Relaxed structures: amorphous SiO2/HfO2 with an oxide layer of 75% Be and 25% Dy

Each slab has the added oxide between SiO2 below and HfO2 above. Learned potentials melted, quenched and relaxed it. DFT then relaxed only its middle, for up to 12 steps.

A slab (Be6Dy2Hf24O105Si24), relaxed in r2SCAN:
161
Lattice="10.5 0 0 0 10.5 0 0 0 28" pbc="T T F"
O 5.676 0.878 5.141
O 5.989 3.707 5.273
O 4.788 8.552 5.356
O 7.83 5.786 5.548
O 5.156 6.067 5.903
Si 5.959 2.256 6.023
Si 6.423 5.077 6.049
O -0.001 6.681 5.995
O 2.629 6.923 6.035
Si 5.198 10.013 5.96
Si 4.192 7.309 6.263
O 2.158 2.069 6.417
O 1.403 4.589 6.412
Si 8.938 6.659 6.403
O 8.448 8.192 6.396
O 8.978 0.225 6.631
O 7.445 2.252 6.646
O 3.774 10.405 6.629
Si 1.363 6.176 6.735
O 10.113 2.678 6.939
O 6.44 9.789 6.981
O 4.737 2.256 7.123
Si 1.163 3.161 7.099
Si 3.377 1.341 7.213
Si 8.837 1.728 7.243
Si 8.029 9.513 7.189
O 6.666 4.734 7.643
O 8.926 6.031 7.913
O 4.245 7.67 7.86
O 1.363 6.406 8.363
O 6.693 7.176 8.484
Si 7.486 5.762 8.597
O 2.813 1.052 8.71
O 1.645 3.34 8.654
O 8.263 9.516 8.799
O 8.643 1.626 8.851
Si 5.213 7.354 9.101
Si 8.718 0.259 9.725
Si 2.227 2.235 9.664
Si 1.5 7.157 9.763
O 2.47 8.469 9.931
O 7.69 5.271 10.085
O 4.528 6.28 10.128
O 0.023 7.679 10.127
O 5.444 8.686 10.09
O 10.156 10.236 10.266
O 0.992 1.842 10.597
O 3.422 2.765 10.616
O 9.311 3.378 10.888
O 5.692 1.494 10.96
O 1.926 6.076 10.994
O 7.945 0.406 11.105
Si 10.32 8.913 11.147
O 3.269 0.27 11.378
Si 8.502 4.704 11.362
Be 3.692 5.9 11.38
Si 2.727 9.249 11.366
Si 4.185 1.664 11.534
Si 0.085 2.691 11.611
O 9.751 5.729 11.749
Si 5.439 8.569 11.707
Si 6.708 0.79 12.029
O 3.853 8.344 12.137
O 1.219 9.094 12.061
O 1.018 3.886 12.247
Si 0.803 5.487 12.167
O 9.188 8.515 12.227
O 6.455 7.431 12.284
O 7.469 4.555 12.547
O 5.924 9.917 12.466
O 10.012 1.681 12.685
Be 7.946 7.693 12.74
O 3.87 5.553 12.878
O 4.448 2.107 13.039
O 7.147 1.461 13.44
O 1.104 6.279 13.527
Dy 5.948 5.591 13.634
O 8.152 6.954 14.082
Dy 10.405 8.508 14.24
Hf 9.109 1.338 14.333
O 0.648 0.064 14.596
O 8.587 9.958 14.612
Hf 4.969 1.336 14.813
Hf 2.797 6.237 14.838
O 4.64 7.092 14.948
O 3.91 10.009 14.86
Be 2.45 0.213 15.102
O 2.933 1.703 15.062
O 0.465 2.841 15.191
Be 2.052 2.917 15.2
O 1.745 7.939 15.356
O 8.455 2.878 15.561
O 2.678 4.302 15.573
O 6.7 5.168 15.857
O 6.24 10.402 15.908
Hf 8.144 6.543 15.955
Hf 4.959 8.743 16.046
Be 0.563 0.276 16.099
O 5.436 2.718 16.135
Si 9.829 3.53 16.096
O 9.776 5.181 16.21
O 9.418 8.152 16.223
Hf 8.035 9.624 16.551
O 1.924 10.353 16.59
O 9.695 0.597 16.746
O 6.844 7.957 16.659
O 2.809 6.333 16.993
Hf 6.52 3.808 17.394
Hf 1.838 8.179 17.371
O 3.766 8.854 17.573
O 10.042 3.128 17.674
Hf 3.044 4.347 17.664
O 2.723 2.367 17.792
O 0.316 7.162 18.111
Hf 3.071 0.507 18.265
O 7.394 2.096 18.266
Hf 10.127 5.412 18.366
Hf 9.274 1.451 18.505
O 4.903 4.367 18.457
O 8.145 4.89 18.499
O 5.027 0.328 18.601
O 8.057 10.223 18.603
Be 6.49 0.806 18.828
O 1.383 4.598 18.779
O 1.442 9.792 18.836
O 3.024 0.723 20.397
O 6.524 0.726 20.398
O 10.017 0.728 20.398
O 3.025 5.972 20.396
O 6.523 5.976 20.396
O 10.016 5.976 20.397
O 3.029 3.447 20.589
O 6.529 3.449 20.594
O 10.028 3.451 20.594
O 3.03 8.697 20.59
O 6.53 8.7 20.595
O 10.027 8.701 20.594
Hf 1.279 4.563 20.881
Hf 4.779 4.564 20.881
Hf 8.277 4.566 20.884
Hf 1.279 9.813 20.881
Hf 4.78 9.814 20.882
Hf 8.278 9.817 20.885
Hf 3.029 1.977 21.981
Hf 6.529 1.979 21.984
Hf 10.028 1.98 21.983
Hf 3.029 7.227 21.979
Hf 6.529 7.227 21.983
Hf 10.028 7.23 21.982
O 1.276 5.934 22.349
O 1.276 0.684 22.351
O 4.779 0.684 22.354
O 8.274 0.687 22.358
O 1.281 3.125 22.407
O 4.777 3.126 22.408
O 8.28 3.129 22.409
O 4.778 5.933 22.352
O 8.274 5.936 22.356
O 1.281 8.375 22.407
O 4.778 8.375 22.408
O 8.28 8.378 22.41

A slab (Be6Dy2Hf24O105Si24), relaxed in r2SCAN:
161
Lattice="10.5 0 0 0 10.5 0 0 0 28" pbc="T T F"
O 1.223 1.496 5.328
O 0.797 4.043 5.321
O 8.543 4.627 5.297
O 10.306 6.548 5.319
O 3.434 2.932 5.613
O 5.775 4.204 5.558
O 0.224 9.252 5.657
Si 10.056 5 5.802
Si 1.808 2.898 5.937
Si 1.114 0.074 6.109
Si 7.151 4.893 6.121
O 2.092 7.518 6.149
O 6.842 6.506 6.153
Si 0.482 7.724 6.201
O 2.669 10.062 6.163
Si 4.738 3.371 6.515
O 4.549 8.046 6.459
Si 3.081 8.616 6.797
Si 5.918 7.465 7.09
O 5.706 2.26 7.286
O 10.038 4.964 7.433
O 0.391 0.531 7.478
O 1.788 3.089 7.575
O 7.397 4.171 7.568
O 6.677 8.809 7.572
O 8.363 1.619 7.663
O 4.088 4.281 7.712
O 0.072 7.45 7.777
Si 7.131 2.637 8.052
Si 9.507 0.617 8.285
Si 2.647 4.184 8.447
O 1.87 5.605 8.437
O 5.611 6.534 8.383
O 2.691 8.867 8.362
O 8.942 9.605 8.39
Si 0.286 5.98 8.457
Si 7.537 9.067 8.918
O 7.797 7.571 9.515
O 6.827 2.775 9.661
Si 6.442 6.723 9.791
Si 2.649 9.533 9.846
O 1.857 0.458 9.922
O 9.845 0.959 9.853
O 2.849 3.607 9.913
O 10.277 5.569 9.93
O 6.757 9.94 10.023
O 4.17 9.892 10.255
O 6.903 5.329 10.424
Be 0.049 4.261 10.519
Si 0.697 1.321 10.705
O 0.508 2.923 10.807
Si 6.447 3.841 10.828
O 5.577 7.683 10.793
O 2.055 8.452 10.903
Si 5.516 9.311 10.89
O 3.038 5.999 10.965
Si 3.363 4.445 11.183
O 4.909 4.017 11.303
Si 2.312 7.168 11.884
O 7.205 3.387 12.198
O 1 0.862 12.275
O 5.657 9.813 12.405
O 2.537 3.968 12.461
O 0.975 6.682 12.631
O 3.467 7.45 13.005
O 5.335 1.839 13.221
O 3.391 0.125 13.504
Si 5.014 0.273 13.526
Si 1.907 0.803 13.624
Si 6.513 2.869 13.576
Si 1.75 3.791 13.831
O 0.142 4.027 13.966
O 2.091 2.283 14.281
Be 6.826 5.455 14.446
O 7.71 2.133 14.465
O 6.007 4.101 14.509
O 8.389 5.325 14.539
Dy 0.06 6.394 14.56
O 5.825 6.696 14.603
Hf 3.675 6.835 14.836
O 1.125 10.46 14.766
O 2.324 4.949 14.855
O 5.834 10.441 14.89
Be 7.474 0.596 15.22
O 1.841 7.66 15.204
O 8.885 10.366 15.22
Hf 9.067 3.512 15.292
Be 10.302 0.537 15.552
Be 6.629 7.195 15.797
O 10.191 2.069 16.183
O 4.024 8.332 16.202
O 9.97 7.727 16.402
Hf 2.015 9.271 16.389
O 0.108 5.085 16.65
O 7.031 8.474 16.57
O 6.907 6.035 16.741
O 3.521 0.237 16.774
O 7.104 0.586 16.817
O 3.631 3.107 16.784
O 3.698 5.771 16.767
O 7.781 3.541 16.939
Dy 5.52 4.287 16.931
Hf 2.079 4.386 17.015
Hf 5.373 9.797 16.954
O 0.252 10.265 17.012
Hf 8.86 9.398 17.052
O 1.841 8.008 18
Be 8.726 4.075 18.099
Hf 10.46 6.724 18.12
O 1.659 2.837 18.237
Hf 0.185 1.453 18.304
Hf 3.571 1.667 18.267
Hf 7.285 1.81 18.397
O 5.529 2.755 18.439
Hf 3.652 7.018 18.364
Hf 7.009 7.047 18.418
O 5.3 8.208 18.436
O 8.84 7.991 18.606
O 8.847 0.227 18.716
O 5.326 0.3 18.725
O 8.838 5.458 18.741
O 1.904 5.558 18.692
O 1.923 0.402 18.848
O 9.098 2.776 18.784
O 5.363 5.631 18.816
O 0.12 1.436 20.43
O 3.626 1.433 20.425
O 7.131 1.433 20.425
O 0.129 6.688 20.439
O 3.636 6.688 20.431
O 7.13 6.686 20.434
O 0.127 4.162 20.628
O 3.63 4.159 20.616
O 7.129 4.158 20.625
O 0.125 9.408 20.631
O 3.626 9.408 20.624
O 7.129 9.405 20.627
Hf 1.876 0.025 20.914
Hf 5.378 0.021 20.908
Hf 8.876 0.025 20.915
Hf 1.88 5.278 20.915
Hf 5.38 5.277 20.913
Hf 8.877 5.278 20.921
Hf 0.126 2.69 22.015
Hf 3.628 2.69 22.007
Hf 7.127 2.685 22.011
Hf 0.127 7.941 22.024
Hf 3.629 7.939 22.017
Hf 7.128 7.938 22.021
O 1.876 1.398 22.381
O 5.379 1.394 22.377
O 8.873 1.395 22.388
O 1.881 3.838 22.437
O 5.375 3.836 22.438
O 8.875 3.837 22.445
O 1.886 6.646 22.389
O 5.379 6.643 22.39
O 8.877 6.645 22.396
O 1.877 9.089 22.445
O 5.377 9.087 22.441
O 8.875 9.089 22.449

A slab (Be6Dy2Hf24O105Si24), relaxed in r2SCAN:
161
Lattice="10.5 0 0 0 10.5 0 0 0 28" pbc="T T F"
O 5.078 5.465 5.232
O 4.267 8.167 5.179
O 4.216 2.88 5.307
O 3.462 0.288 5.422
O 9.48 2.924 5.619
O 1.594 2.156 5.701
O 6.843 3.628 5.671
O 1.657 8.867 5.818
Si 5.261 3.991 5.932
Si 5.203 6.975 5.858
Si 3.259 9.254 5.929
Si 3.172 1.799 5.978
O 6.788 7.422 5.96
O 10.28 0.239 6.054
O 8.656 5.58 6.141
Si 8.335 3.964 6.246
O 9.494 8.159 6.19
Si 0.085 1.847 6.25
Si 0.212 9.227 6.541
Si 8.275 7.118 6.622
O 4.516 6.729 7.298
O 4.916 3.97 7.545
O 3.715 9.208 7.5
O 3.427 1.845 7.589
O 8.313 3.641 7.826
O 0.013 2.103 7.852
O 8.092 7.309 8.242
O 0.502 9.185 8.16
Si 3.869 7.798 8.297
Si 4.4 2.756 8.518
Si 9.313 2.744 8.72
O 2.362 7.375 8.725
O 5.733 1.923 8.913
O 8.365 1.581 9.294
Si 1.109 8.22 9.289
O 3.499 2.968 9.82
Si 7.623 7.42 9.801
O 4.527 7.953 9.787
O 10.022 3.621 9.863
O 0.196 7.023 9.863
Si 6.957 2.029 9.985
O 6.645 6.131 10.031
O 7.015 8.921 10.098
O 4.26 5.358 10.368
Be 5.2 6.478 10.449
O 1.397 9.277 10.507
O 7.03 3.481 10.585
O 1.803 4.685 10.789
Si 3.332 4.2 10.854
Be 6.709 4.821 11.077
O 8.569 7.243 11.105
O 6.846 0.928 11.169
Si 0.38 3.997 11.175
Si 10.083 6.775 11.35
Si 4.306 8.402 11.413
Si 6.629 9.873 11.383
O 4.973 9.839 11.586
O 10.083 5.253 11.861
O 5.295 7.255 11.897
O 0.723 2.738 12.092
Si 1.447 8.892 12.097
O 2.926 8.192 12.168
O 3.765 3.574 12.329
O 0.324 7.769 12.396
O 6.207 5.056 12.546
O 7.374 9.353 12.717
Be 6.127 6.542 12.948
Dy 2.289 1.798 13.061
Be 4.942 4.348 13.121
O 1.393 10.15 13.085
O 6.429 7.384 14.204
Si 7.046 8.91 14.254
O 4.526 4.756 14.535
O 0.583 1.497 14.689
Be 3.015 4.604 14.712
O 5.891 9.988 14.713
O 3.274 0.172 14.843
O 2.279 3.235 14.805
O 2.128 5.796 14.878
O 10.211 4.158 15.057
O 1.174 8.234 15.222
O 8.351 8.95 15.204
Si 0.754 2.982 15.34
Hf 1.33 10.178 15.348
Si 4.755 0.248 15.553
Si 2.266 7.139 15.655
O 4.908 1.837 15.822
O 7.632 5.339 15.841
O 3.78 7.764 15.807
Dy 5.662 6.026 15.903
Hf 9.277 4.984 16.603
O 10.313 10.407 16.91
O 0.54 2.721 16.962
O 6.931 7.634 17.128
O 4.891 10.152 17.11
O 9.766 6.917 17.2
Hf 8.714 8.68 17.162
O 2.291 9.995 17.18
O 2.091 6.861 17.346
O 7.756 0.08 17.4
O 8.365 3.292 17.425
O 2.857 4.11 17.445
Hf 4.172 2.56 17.511
O 5.501 4.045 17.548
Hf 9.223 1.507 17.709
Hf 3.72 8.541 17.766
Be 3.179 5.577 18.073
O 4.551 6.488 18.063
O 10.416 4.941 18.593
O 5.468 1.816 18.843
Hf 1.344 3.457 18.786
Hf 6.882 3.456 18.813
Hf 0.677 6.827 18.84
Hf 1.098 10.273 18.798
Hf 6.35 10.464 18.825
Hf 6.345 7.119 18.934
O 10.355 8.721 18.862
O 0.085 1.574 19.129
O 2.707 1.886 19.058
O 5.15 8.809 19.185
O 7.456 5.348 19.279
O 2.431 8.703 19.349
O 7.712 8.731 19.287
O 7.894 1.659 19.352
O 2.347 5.362 19.4
O 1.316 0.002 20.962
O 6.566 -0.001 20.963
O 1.316 3.5 20.964
O 6.563 3.502 20.964
O 1.316 7.001 20.962
O 6.566 6.997 20.962
O 3.844 0.002 21.163
O 3.844 3.504 21.163
O 9.094 3.496 21.163
O 3.845 7.002 21.161
O 9.094 6.999 21.16
O 9.096 10.498 21.162
Hf 7.983 1.747 21.448
Hf 2.733 1.752 21.447
Hf 7.983 5.248 21.447
Hf 2.732 5.253 21.448
Hf 7.984 8.75 21.447
Hf 2.733 8.751 21.447
Hf 5.319 0 22.55
Hf 0.069 6.997 22.549
Hf 5.321 7 22.549
Hf 0.07 3.496 22.55
Hf 5.318 3.501 22.551
Hf 0.072 10.497 22.55
O 1.367 1.749 22.92
O 6.614 1.749 22.919
O 1.367 5.251 22.921
O 6.618 5.253 22.922
O 1.367 8.749 22.92
O 6.616 8.752 22.919
O 9.426 1.747 22.975
O 4.173 1.754 22.976
O 9.427 5.248 22.972
O 4.176 5.254 22.974
O 9.426 8.748 22.974
O 4.175 8.75 22.974

A slab (Be6Dy2Hf24O105Si24), relaxed in r2SCAN:
161
Lattice="10.5 0 0 0 10.5 0 0 0 28" pbc="T T F"
O 6.141 0.869 5.347
O 5.346 5.989 5.526
O 4.824 8.987 5.468
O 8.602 1.873 5.634
O 6.362 3.542 5.574
O 3.577 0.885 5.968
Si 7.016 2.098 5.974
Si 4.957 0.007 6.075
O 0.947 1.643 6.108
O 10.083 3.88 6.097
Si 5.143 7.518 6.135
O 1.465 5.712 6.202
O 9.335 6.486 6.158
Si 9.977 2.309 6.443
Si 5.979 4.816 6.504
O 6.708 7.78 6.616
Si 10.425 5.354 6.654
Si 2.174 0.802 6.788
O 1.809 9.721 6.76
Si 7.979 6.825 7.034
O 3.753 7.246 6.998
O 7.331 5.355 7.223
Si 2.366 6.455 7.352
O 6.782 2.084 7.587
O 5.356 10.391 7.673
O 5.014 4.557 7.784
O 1.222 7.476 7.898
O 9.706 1.882 7.99
Si 1.21 9.049 8.107
O 10.347 5.186 8.269
Si 6.513 0.741 8.444
O 2.41 1.189 8.384
O 8.545 7.534 8.353
O 10.334 9.829 8.383
O 2.702 5.34 8.479
O 7.905 10.429 8.463
Si 9.359 0.531 8.824
Si 4.13 4.897 9.101
O 2.05 9.38 9.462
Si 2.573 0.382 9.783
Si 10.279 4.902 9.888
O 6.314 1.108 10.012
O 4.085 3.538 9.953
O 4.672 6.154 9.982
Si 8.55 7.361 9.975
O 9.415 3.602 10.195
O 4.052 0.201 10.278
O 9.395 0.834 10.436
O 9.602 6.261 10.466
O 7.097 6.913 10.533
O 9.017 8.747 10.691
O 1.166 4.766 10.796
O 1.821 1.212 10.945
Be 9.659 2.428 11.048
Si 5.812 6.168 11.148
Si 5.257 0.714 11.2
Si 4.614 3.612 11.488
O 5.957 4.558 11.499
Si 9.379 10.035 11.551
O 4.923 2.123 12.008
Si 1.868 5.032 12.226
O 5.585 10.072 12.233
O 10.358 2.188 12.341
O 3.377 4.34 12.269
O 0.328 10.107 12.273
Si 1.03 1.11 12.365
O 1.865 6.621 12.537
O 5.411 6.834 12.567
O 8.213 10.324 12.603
O 1.268 4.235 13.558
O 1.961 1.406 13.677
O 7.949 2.214 13.812
Be 2.126 2.917 13.945
Be 5.649 6.002 13.87
Si 1.978 7.5 13.933
Dy 5.265 8.877 13.939
Si 8.084 0.597 14.021
O 3.168 8.575 13.984
O 5.556 4.477 14.281
O 0.56 8.195 14.311
O 6.707 0.163 14.793
O 9.474 0.195 14.825
O 6.119 6.972 14.935
Be 0.139 9.521 14.922
Be 1.786 4.736 15.013
O 2.432 6.23 14.961
Hf 7.057 3.387 15.075
O 2.935 3.424 15.162
Be 4.422 3.92 15.339
O 5.376 2.679 16.139
O 7.94 4.803 16.237
Dy 2.595 0.927 16.322
O 0.794 10.007 16.306
O 0.936 4.836 16.42
O 4.562 10.315 16.428
O 0.764 2.137 16.632
O 7.985 2.207 16.589
O 4.465 4.995 16.582
O 8.094 7.344 16.747
O 4.413 7.519 16.815
Hf 6.286 0.75 16.878
Hf 6.204 6.346 16.852
O 0.941 7.325 16.875
O 7.998 10.186 16.88
Hf 9.714 0.817 16.958
Hf 9.763 6.181 17.003
Hf 2.761 6.263 17.034
Hf 1.028 3.499 18.06
Hf 7.983 3.538 18.192
Hf 4.547 3.586 18.154
Hf 1.01 8.85 18.183
Hf 7.987 8.755 18.24
Hf 4.384 8.985 18.174
O 2.639 10.033 18.151
O 2.914 2.248 18.261
O 6.324 4.732 18.293
O 9.704 4.691 18.314
O 2.712 4.744 18.388
O 6.154 9.949 18.452
O 9.835 9.954 18.473
O 6.195 2.164 18.584
O 9.668 2.172 18.625
O 6.278 7.447 18.601
O 9.705 7.392 18.668
O 2.724 7.52 18.685
O 0.987 3.333 20.288
O 4.48 3.336 20.287
O 7.988 3.333 20.285
O 0.985 8.582 20.283
O 4.48 8.585 20.283
O 7.988 8.583 20.281
O 0.989 0.806 20.478
O 4.488 0.81 20.477
O 7.989 0.808 20.479
O 0.991 6.055 20.479
O 4.488 6.059 20.478
O 7.99 6.057 20.473
Hf 2.738 1.927 20.771
Hf 6.239 1.925 20.769
Hf 9.74 1.924 20.771
Hf 2.738 7.176 20.77
Hf 6.24 7.175 20.765
Hf 9.741 7.174 20.766
Hf 0.989 4.59 21.872
Hf 4.488 4.592 21.87
Hf 7.99 4.591 21.866
Hf 0.988 9.838 21.868
Hf 4.488 9.841 21.867
Hf 7.989 9.837 21.866
O 2.737 3.3 22.243
O 6.238 3.3 22.237
O 9.739 3.297 22.241
O 2.736 8.549 22.239
O 6.239 8.549 22.232
O 9.738 8.546 22.236
O 2.74 0.491 22.297
O 6.238 0.489 22.296
O 9.739 0.488 22.298
O 2.741 5.742 22.299
O 6.242 5.741 22.293
O 9.738 5.74 22.295

A slab (Be6Dy2Hf24O105Si24), relaxed in r2SCAN:
161
Lattice="10.5 0 0 0 10.5 0 0 0 28" pbc="T T F"
O 1.266 4.502 5.233
O 0.423 7.21 5.341
O 9.204 5.132 5.41
O 2.024 1.841 5.558
O 6.231 4.824 5.598
O 1.295 9.807 5.626
O 7.524 7.031 5.666
O 6.347 9.361 5.747
Si 0.225 5.643 5.797
O 9.134 9.117 5.781
O 3.734 3.728 5.942
Si 7.704 5.474 6.004
Si 2.143 3.384 6.062
Si 0.193 8.676 6.066
O 3.873 10.435 6.15
Si 7.675 8.526 6.228
Si 2.305 0.413 6.292
Si 4.957 4.532 6.626
Si 5.14 9.681 6.823
O 4.251 5.845 7.265
O 0.579 5.734 7.391
O 1.551 3.405 7.604
O 7.866 5.01 7.553
O 4.654 8.32 7.562
O 0.396 8.59 7.658
O 5.615 3.677 7.843
O 2.048 0.667 7.875
O 7.579 8.41 7.853
O 5.914 10.472 8.025
O 7.849 2.363 8.292
Si 7.139 3.821 8.372
Si 4.088 7.032 8.352
Si 1.022 4.642 8.516
O 2.556 7.418 8.702
O 10.297 1.269 8.786
Si 7.001 9.549 8.848
Si 1.189 8.236 9.006
Si 1.233 0.677 9.245
Si 8.786 1.465 9.293
O 8.19 10.487 9.344
O 10.224 4.633 9.517
O 2.228 4.919 9.601
O 4.868 6.671 9.712
O 0.142 7.279 9.846
O 1.323 9.64 9.81
O 7.074 4.272 9.891
O 6.404 8.899 10.18
O 1.863 1.664 10.337
Si 10.137 5.917 10.57
O 8.879 2 10.805
Si 2.202 5.039 11.239
O 8.656 5.893 11.216
Si 7.373 4.873 11.333
Si 4.844 6.573 11.336
O 0.777 5.669 11.717
O 3.371 6.04 11.746
Si 2.385 2.013 11.826
O 6.048 5.629 11.832
Si 6.254 9.076 11.774
O 3.942 1.631 11.989
O 2.36 3.634 11.973
O 5.107 7.974 12.11
O 5.769 0.02 12.235
Si 8.734 2.474 12.325
O 7.601 3.64 12.339
O 7.689 8.98 12.521
O 1.622 1.226 12.975
O 10.048 3.119 12.959
Si 4.797 0.911 13.142
O 8.226 1.196 13.27
Si 8.292 10.003 13.644
O 9.795 9.639 13.907
O 5.636 2.028 13.982
O 4.027 0.054 14.302
O 3.955 5.495 14.737
Be 2.978 4.311 14.767
Hf 2.078 0.816 14.874
O 3.336 2.843 14.929
Hf 10.301 3.554 14.881
O 7.319 10.129 14.953
Be 4.844 2.891 15.065
O 8.263 3.547 15.098
O 1.461 4.763 15.07
Dy 2.365 7.136 15.103
O 1.516 9.355 15.143
Be 10.445 9.312 15.228
Hf 7.271 1.769 15.287
O 4.403 7.9 15.433
O 0.59 1.957 15.544
Be 4.847 6.395 15.623
O 8.34 6.379 16.027
O 5.969 3.238 16.142
O 9.497 8.977 16.433
Hf 4.533 9.668 16.404
O 8.734 1.242 16.577
O 0.843 6.874 16.593
O 3.069 0.718 16.7
Hf 7.547 4.686 16.738
O 6.053 0.799 16.808
O 9.855 4.307 16.931
O 5.72 5.895 16.911
O 3.023 5.932 17.186
Hf 1.323 4.787 17.319
Hf 9.533 7.166 17.347
Hf 7.855 10.006 17.274
O 6.138 8.794 17.371
O 3.35 8.797 17.719
Be 4.352 5.238 17.843
O 1.407 3.018 18.131
O 7.583 3.265 18.219
O 4.375 3.672 18.189
Hf 5.787 2.34 18.282
Dy 9.61 2.242 18.411
Hf 2.536 1.456 18.476
O 7.83 5.934 18.635
Hf 6.291 7.197 18.561
Hf 2.307 7.454 18.638
O 8.356 8.416 18.616
O 0.504 8.266 18.783
O 0.83 0.646 18.989
O 8.001 0.612 18.959
O 4.444 0.941 19.022
O 0.964 5.769 18.968
O 4.482 6.355 19.049
Be 9.713 8.77 19.335
O 2.646 4.3 20.598
O 6.15 4.292 20.601
O 9.646 4.295 20.598
O 2.641 9.546 20.598
O 6.148 9.543 20.603
O 9.638 9.546 20.601
O 2.647 1.57 20.799
O 6.147 1.567 20.806
O 9.645 1.571 20.802
O 2.644 6.823 20.783
O 6.144 6.817 20.791
O 9.642 6.82 20.788
Hf 0.893 0.456 21.087
Hf 4.394 0.456 21.093
Hf 7.895 0.453 21.094
Hf 0.893 5.705 21.076
Hf 4.392 5.703 21.081
Hf 7.894 5.701 21.081
Hf 2.647 3.042 22.184
Hf 6.148 3.038 22.188
Hf 9.648 3.041 22.186
Hf 2.643 8.287 22.177
Hf 6.145 8.284 22.181
Hf 9.643 8.285 22.18
O 0.895 4.331 22.549
O 0.898 1.89 22.615
O 4.396 1.89 22.62
O 7.898 1.888 22.622
O 4.394 4.33 22.553
O 7.898 4.329 22.556
O 0.894 7.135 22.603
O 4.391 7.135 22.607
O 7.893 7.133 22.608
O 0.889 9.575 22.552
O 4.389 9.574 22.555
O 7.892 9.573 22.561

A slab (Be6Dy2Hf24O105Si24), relaxed in r2SCAN:
161
Lattice="10.5 0 0 0 10.5 0 0 0 28" pbc="T T F"
O 4.432 2.27 5.195
O 1.666 3.479 5.311
O 6.175 0.134 5.48
O 9.395 3.806 5.539
O 7.003 2.709 5.612
Si 5.783 1.675 5.922
Si 3.135 2.977 5.928
O 8.606 9.774 5.864
O 6.801 7.912 6.137
O 7.207 5.324 6.155
O 0.163 8.031 6.186
Si 0.353 3.848 6.263
Si 7.929 3.869 6.265
Si 7.053 9.508 6.306
O 0.58 0.2 6.42
O 3.737 4.37 6.493
O 2.503 6.864 6.639
Si 10.016 9.482 6.603
O 2.725 1.775 6.933
O 0.433 5.36 6.88
Si 6.63 6.561 7.041
Si 0.928 6.899 7.092
Si 3.577 5.791 7.239
O 5.041 6.431 7.33
Si 1.262 1.297 7.423
O 0.365 2.667 7.41
O 5.627 1.62 7.556
O 8.175 3.65 7.852
O 6.676 9.743 7.879
O 9.646 9.429 8.171
O 7.392 6.573 8.486
Si 6.426 0.661 8.614
O 0.65 7.372 8.648
O 2.892 5.455 8.67
O 1.536 0.612 8.851
O 7.923 1.244 8.877
Si 7.93 4.898 9.049
Si 10.232 8.499 9.384
O 5.544 0.675 9.964
Si 8.055 2.252 10.126
O 7.256 3.697 10.058
O 9.037 5.474 10.085
Si 3.53 5.957 10.13
O 3.868 7.577 10.139
Si 1.663 0.041 10.345
O 9.624 2.481 10.362
O 9.06 8.026 10.376
O 0.688 9.278 10.418
O 4.795 5.124 10.598
O 3.159 10.079 10.707
O 6.833 6.681 10.977
Si 8.418 6.709 11.047
O 2.357 5.764 11.265
Si 3.928 8.752 11.252
O 1.18 1.147 11.418
O 7.403 1.398 11.414
Be 6.012 5.497 11.421
Si 5.971 0.407 11.515
Si 0.129 2.339 11.61
O 5.447 9.335 11.663
O 0.938 3.688 11.822
Si 2.111 4.62 12.362
O 8.775 6.522 12.639
O 3.196 8.249 12.601
O 3.466 3.795 12.752
O 6.645 4.885 12.773
O 9.63 2.128 12.879
O 5.66 0.949 12.995
Dy 7.084 2.77 13.39
Si 7.711 5.807 13.685
O 1.655 5.317 13.784
Hf 2.733 7.206 14.201
Si 4.082 4.05 14.252
Si 9.872 1.757 14.462
O 8.513 4.619 14.469
O 4.288 5.655 14.464
O 0.412 0.563 14.627
O 5.324 3.12 14.654
O 6.893 6.84 14.656
Dy 5.12 10.03 14.748
O 8.285 1.773 14.939
O 1.139 7.974 15.035
O 3.354 0.652 15.078
O 0.192 3.049 15.15
Be 1.429 4.324 15.112
O 4.313 8.011 15.056
Be 5.328 6.695 15.21
Be 1.804 0.551 15.266
O 2.878 3.574 15.284
Be 9.61 4.37 15.599
O 0.623 5.128 16.259
O 6.14 9.129 16.494
O 5.645 1.042 16.571
Hf 3.766 2.154 16.633
O 8.932 6.246 16.742
Hf 0.258 7.366 16.692
O 9.107 8.729 16.684
O 1.784 0.934 16.813
O 5.641 6.376 16.804
O 9.027 3.568 16.856
Hf 7.38 7.618 17.029
O 2.295 6.806 17.114
O 9.11 1.12 17.241
Hf 7.315 2.283 17.174
O 5.163 3.448 17.343
Hf 0.312 2.402 17.425
O 2.34 3.265 17.713
Be 3.522 7.364 17.836
O 0.626 8.959 18.097
O 3.786 8.877 18.179
Hf 5.653 10.14 18.205
Hf 1.853 5.121 18.288
Hf 5.655 5.077 18.328
Hf 9.249 9.964 18.301
Hf 9.02 4.992 18.36
Hf 2.179 10.192 18.41
O 7.312 3.812 18.546
O 3.868 0.977 18.608
O 7.407 9.004 18.62
O 7.09 1.095 18.772
O 0.179 3.813 18.795
O 3.824 6.091 18.825
O 0.216 6.345 18.763
O 7.329 6.345 18.796
O 0.428 0.952 18.905
O 2.059 5.107 20.465
O 5.558 5.11 20.463
O 9.068 5.109 20.465
O 2.06 10.357 20.464
O 5.561 10.361 20.464
O 9.068 10.357 20.465
O 2.059 2.385 20.66
O 5.556 2.388 20.657
O 9.057 2.386 20.662
O 2.056 7.635 20.664
O 5.556 7.637 20.661
O 9.053 7.635 20.663
Hf 0.308 1.272 20.948
Hf 3.807 1.274 20.948
Hf 7.306 1.276 20.949
Hf 3.805 6.525 20.95
Hf 0.305 6.522 20.951
Hf 7.304 6.524 20.951
Hf 2.059 3.859 22.049
Hf 5.557 3.86 22.048
Hf 9.06 3.859 22.049
Hf 2.057 9.11 22.05
Hf 5.557 9.11 22.049
Hf 9.057 9.109 22.05
O 0.309 5.154 22.424
O 3.807 5.155 22.422
O 7.308 5.153 22.42
O 0.309 10.403 22.422
O 3.807 10.405 22.42
O 7.309 10.404 22.419
O 0.309 2.713 22.472
O 3.809 2.713 22.474
O 7.305 2.714 22.473
O 0.304 7.962 22.474
O 3.807 7.965 22.475
O 7.303 7.963 22.477
